Relaxed point defects in W2S4As3 (P312)

Each is one defect in a periodic cell, named by the atoms that it adds and removes. Nearby atoms may have rearranged, and its site needn't be the most stable one. Unless it was free, the lattice is the bulk crystal's, which may come from another functional.

One interstitial H atom (As18HS24W12, charge +1), loosely relaxed in r2SCAN+rVV10:
55
Lattice="9.4487 5.4552 0 0 10.9105 0 0 0 11.477" pbc="T T T"
W 1.572 2.727 0.001
W 9.446 5.453 0
S 3.153 3.637 1.565
S 6.296 3.635 1.569
S 1.569 6.357 1.561
S 4.72 6.369 1.562
S 7.866 6.359 1.565
S 0.002 9.086 1.563
S 3.147 9.088 1.567
S 6.303 9.091 1.56
S 9.444 9.092 1.569
S 1.574 11.818 1.568
S 4.721 11.813 1.559
S 7.869 11.823 1.56
H 1.998 10.992 4.12
As 2.051 3.598 5.029
As 5.215 5.387 4.996
As 2.059 7.281 4.98
As 5.186 9.03 4.963
As 8.35 10.884 4.956
As 5.217 12.698 5.008
As 8.37 14.552 5.039
As 8.358 7.225 5.058
As 2.058 10.93 5.609
As 0.994 5.463 6.325
As 7.284 9.095 6.348
As 7.328 12.706 6.345
As 4.166 3.599 6.391
As 7.274 5.425 6.422
As 4.16 7.221 6.351
As 0.885 1.986 6.548
As 0.958 8.934 6.503
As 4.375 10.835 6.464
S 3.141 3.634 9.906
S 6.295 3.635 9.899
S 1.573 6.366 9.901
S 4.724 6.36 9.903
S 7.874 6.365 9.906
S 3.147 9.089 9.897
S 6.295 9.089 9.903
S 9.447 9.09 9.902
S 1.574 11.814 9.91
S 4.722 11.824 9.904
S 7.873 11.816 9.901
S 9.44 14.547 9.909
W 4.724 2.727 11.473
W 3.148 5.454 11.471
W 6.297 5.452 11.472
W 1.574 8.18 11.47
W 4.723 8.182 11.471
W 7.875 8.181 11.473
W 3.15 10.905 11.471
W 6.299 10.909 11.469
W 9.446 10.908 11.47
W 7.87 13.637 11.472

One interstitial H atom (As18HS24W12, charge -1), loosely relaxed in r2SCAN+rVV10:
55
Lattice="9.4487 5.4552 0 0 10.9105 0 0 0 11.477" pbc="T T T"
S 3.164 3.624 1.55
S 7.88 6.35 1.547
S 4.732 6.359 1.547
S 0.015 9.075 1.539
S 6.312 9.083 1.55
S 0.007 3.623 1.557
S 1.582 6.351 1.553
S 3.157 9.081 1.556
S 1.578 11.81 1.551
S 4.733 11.807 1.556
S 7.881 11.811 1.556
S 6.31 14.537 1.554
H 9.196 15.887 4.041
As 8.498 14.737 4.826
As 2.051 3.657 4.999
As 5.233 5.505 5.043
As 8.347 7.349 5.02
As 2.132 10.891 4.973
As 2.14 7.279 5.061
As 5.296 9.179 5.138
As 5.342 12.745 5.163
As 8.319 11.06 5.273
As 1.037 1.801 6.301
As 7.386 5.448 6.314
As 1.023 9.133 6.311
As 4.153 3.688 6.362
As 1.097 5.463 6.429
As 4.229 7.334 6.423
As 4.183 11 6.445
As 7.398 9.131 6.499
As 7.163 12.623 6.788
S 0.01 3.627 9.884
S 3.155 3.623 9.891
S 1.584 6.357 9.89
S 4.734 6.351 9.889
S 7.882 6.358 9.884
S 0.004 9.078 9.886
S 3.157 9.084 9.881
S 6.301 9.084 9.887
S 1.587 11.806 9.887
S 4.735 11.815 9.888
S 7.891 11.802 9.889
S 6.307 14.535 9.881
W 1.583 2.715 11.46
W 0.009 5.442 11.464
W 3.158 5.444 11.458
W 6.309 5.444 11.455
W 1.587 8.17 11.455
W 4.732 8.175 11.457
W 7.883 8.173 11.456
W 0.008 10.9 11.454
W 3.16 10.9 11.46
W 6.31 10.903 11.457
W 4.737 13.626 11.459
W 7.881 13.622 11.455

One interstitial H atom (As18HS24W12, atomic moments summing to 0.5 μB), loosely relaxed in r2SCAN+rVV10:
55
Lattice="9.4487 5.4552 0 0 10.9105 0 0 0 11.477" pbc="T T T"
S 3.138 3.651 1.549
S 1.554 6.371 1.541
S 4.704 6.383 1.543
S 3.133 9.101 1.546
S 6.284 9.105 1.544
S 4.706 11.824 1.54
S 7.852 11.838 1.542
S 9.44 14.554 1.542
S 1.561 0.919 1.558
S 6.283 3.647 1.553
S 7.852 6.372 1.552
S 9.43 9.105 1.556
H 2.125 11.035 4.696
As 2.078 7.314 4.908
As 8.355 10.831 4.878
As 2.028 3.503 4.962
As 5.233 5.368 4.957
As 5.172 9.028 4.995
As 5.209 12.6 4.965
As 8.45 14.54 4.971
As 8.422 7.173 5.075
As 1.042 5.439 6.174
As 2.105 10.94 6.195
As 7.354 12.696 6.212
As 4.162 3.547 6.292
As 4.152 7.184 6.31
As 7.308 9.043 6.307
As 7.3 5.366 6.374
As 0.884 8.729 6.547
As 4.643 10.827 6.6
As 0.802 2.195 6.664
S 1.557 0.919 9.893
S 3.126 3.646 9.888
S 6.28 3.649 9.881
S 1.556 6.375 9.879
S 4.71 6.371 9.884
S 7.859 6.379 9.89
S 3.132 9.103 9.873
S 6.283 9.102 9.883
S 9.43 9.106 9.893
S 4.705 11.841 9.89
S 7.858 11.831 9.88
S 9.426 14.565 9.891
W 1.56 8.192 11.448
W 4.708 8.195 11.449
W 6.284 10.923 11.449
W 1.558 2.74 11.463
W 4.709 2.741 11.458
W 3.132 5.467 11.452
W 6.283 5.465 11.456
W 9.432 5.467 11.463
W 7.859 8.194 11.459
W 3.133 10.919 11.453
W 9.429 10.922 11.455
W 7.856 13.651 11.452
